Relaxed surfaces of Na2PdO2 (Cmc21)

Miller indices refer to the conventional cell with roughly a = 3.0 Å, b = 9.8 Å, c = 8.3 Å. A slab's termination, or an adsorbate's site, needn't be the most stable one. Unless it was free, the lattice is the bulk crystal's, which may come from another functional.

A (001) slab (8 Na, 8 O and 4 Pd atoms), relaxed in r2SCAN+rVV10 with the first 8 atoms held:
20
Lattice="3.0142 0 0 1.5071 5.0805 0 0 0 29.8812" pbc="T T F"
O 3.014 0.105 12.134
Pd 1.507 1.234 12.903
O 3.014 2.343 13.737
Na 1.507 4.043 14.188
Na 1.507 1.546 15.693
O 1.507 4.976 16.275
Pd 3.014 3.847 17.045
O 1.507 2.737 17.879
Na 1.507 1.515 7.55
O 1.507 5.026 8.002
Pd 3.014 3.869 8.713
O 1.507 2.751 9.548
Na 3.014 1.062 10.093
Na 3.014 3.546 11.56
Na 3.014 1.036 18.389
Na 3.014 3.538 19.832
O 3.014 0.062 20.466
Pd 1.507 1.218 21.219
O 3.014 2.391 21.894
Na 1.507 3.927 22.412

A (010) slab (12 Na, 12 O and 6 Pd atoms), relaxed in r2SCAN+rVV10:
30
Lattice="3.0142 0 0 0 8.2832 0 0 0 29.6676" pbc="T T F"
O 0 0.433 7.796
Na 1.507 7.048 8.118
Na 0 3.884 8.745
Pd 1.507 1.342 8.756
O 0 5.991 9.573
O 0 2.089 9.919
Pd 1.507 5.405 10.839
Na 0 8.195 10.779
Na 1.507 2.627 11.451
O 0 4.773 12.08
O 1.507 0.339 12.557
Na 0 6.803 13.329
Pd 0 1.259 13.595
Na 1.507 4.229 13.783
O 1.507 2.113 14.661
O 1.507 6.254 15.007
Na 1.507 0.087 15.885
Pd 0 5.4 16.072
Na 0 2.661 16.338
O 1.507 4.481 17.111
O 0 0.632 17.587
Na 1.507 6.769 18.216
Pd 1.507 1.264 18.828
Na 0 4.053 18.888
O 0 6.231 19.748
O 0 1.85 20.095
Pd 1.507 5.484 20.911
Na 0 8.026 20.922
Na 1.507 2.907 21.55
O 0 4.575 21.872

A (021) slab (12 Na, 12 O and 6 Pd atoms), relaxed in r2SCAN+rVV10 with the first 10 atoms held:
30
Lattice="3.0142 0 0 1.5071 9.7172 0 0 0 26.8669" pbc="T T F"
Na 1.507 3.198 11.741
O 1.507 0.931 12.036
Na 3.014 8.299 12.137
O 3.014 4.47 12.954
Pd 3.014 0.865 13.402
Pd 1.507 5.762 13.463
O 3.014 7.008 14.024
Na 1.507 3.22 14.656
O 1.507 0.734 14.783
Na 1.507 8.367 15.126
Na 3.014 0.518 7.519
O 1.507 8.025 7.73
Na 1.507 5.777 7.935
O 1.507 1.784 8.624
Pd 3.014 3.103 9.057
Pd 3.014 7.938 9.077
O 1.507 4.348 9.641
Na 3.014 0.566 10.36
O 1.507 7.771 10.465
Na 3.014 5.711 10.825
Na 3.014 5.864 16.091
O 3.014 3.604 16.285
Na 3.014 1.22 16.467
O 1.507 6.95 17.533
Pd 1.507 3.46 17.646
Pd 3.014 8.319 17.936
O 1.507 9.619 18.332
Na 3.014 5.613 18.859
O 3.014 3.252 18.993
Na 1.507 1.344 19.326

A (023) slab (20 Na, 20 O and 10 Pd atoms), relaxed in r2SCAN+rVV10 with the first 12 atoms held:
50
Lattice="3.0142 0 0 1.5071 17.3469 0 0 0 27.0021" pbc="T T F"
O 1.507 4.76 12.314
O 3.014 8.022 12.262
Na 1.507 14.303 13.3
O 1.507 1.397 13.375
Na 3.014 11.314 13.389
Pd 3.014 0.037 13.512
Na 3.014 6.038 13.521
Pd 1.507 8.647 13.477
Na 3.014 3.125 13.652
O 3.014 16.011 13.715
O 3.014 9.224 14.74
O 1.507 12.486 14.688
O 1.507 16.874 7.538
Na 1.507 5.59 8.473
O 3.014 9.798 8.559
Na 1.507 14.912 8.635
Na 3.014 2.264 8.678
Pd 1.507 8.458 8.695
Na 1.507 11.338 8.793
Pd 3.014 17.279 8.765
O 3.014 7.084 9.013
O 1.507 3.676 9.718
O 3.014 0.359 10.128
O 1.507 14.313 10.84
Na 3.014 9.811 10.875
Pd 3.014 4.244 11.006
Na 1.507 6.915 10.968
Pd 3.014 12.954 10.96
Na 1.507 1.664 11.175
O 1.507 11.594 11.221
Na 3.014 16.096 11.267
Na 1.507 15.7 15.731
Na 1.507 1.318 15.751
O 3.014 5.765 15.793
Na 1.507 7.584 16.044
Na 1.507 10.426 16.011
Pd 3.014 13.039 15.956
Pd 1.507 4.441 16.084
O 3.014 3.085 16.401
O 3.014 16.77 16.959
O 1.507 13.531 17.284
Pd 3.014 0.076 18.203
Na 1.507 2.572 18.232
Na 3.014 6.086 18.175
O 1.507 7.605 18.317
Pd 3.014 8.963 18.34
O 1.507 10.324 18.279
Na 3.014 14.99 18.285
Na 3.014 11.872 18.489
O 1.507 0.693 19.339
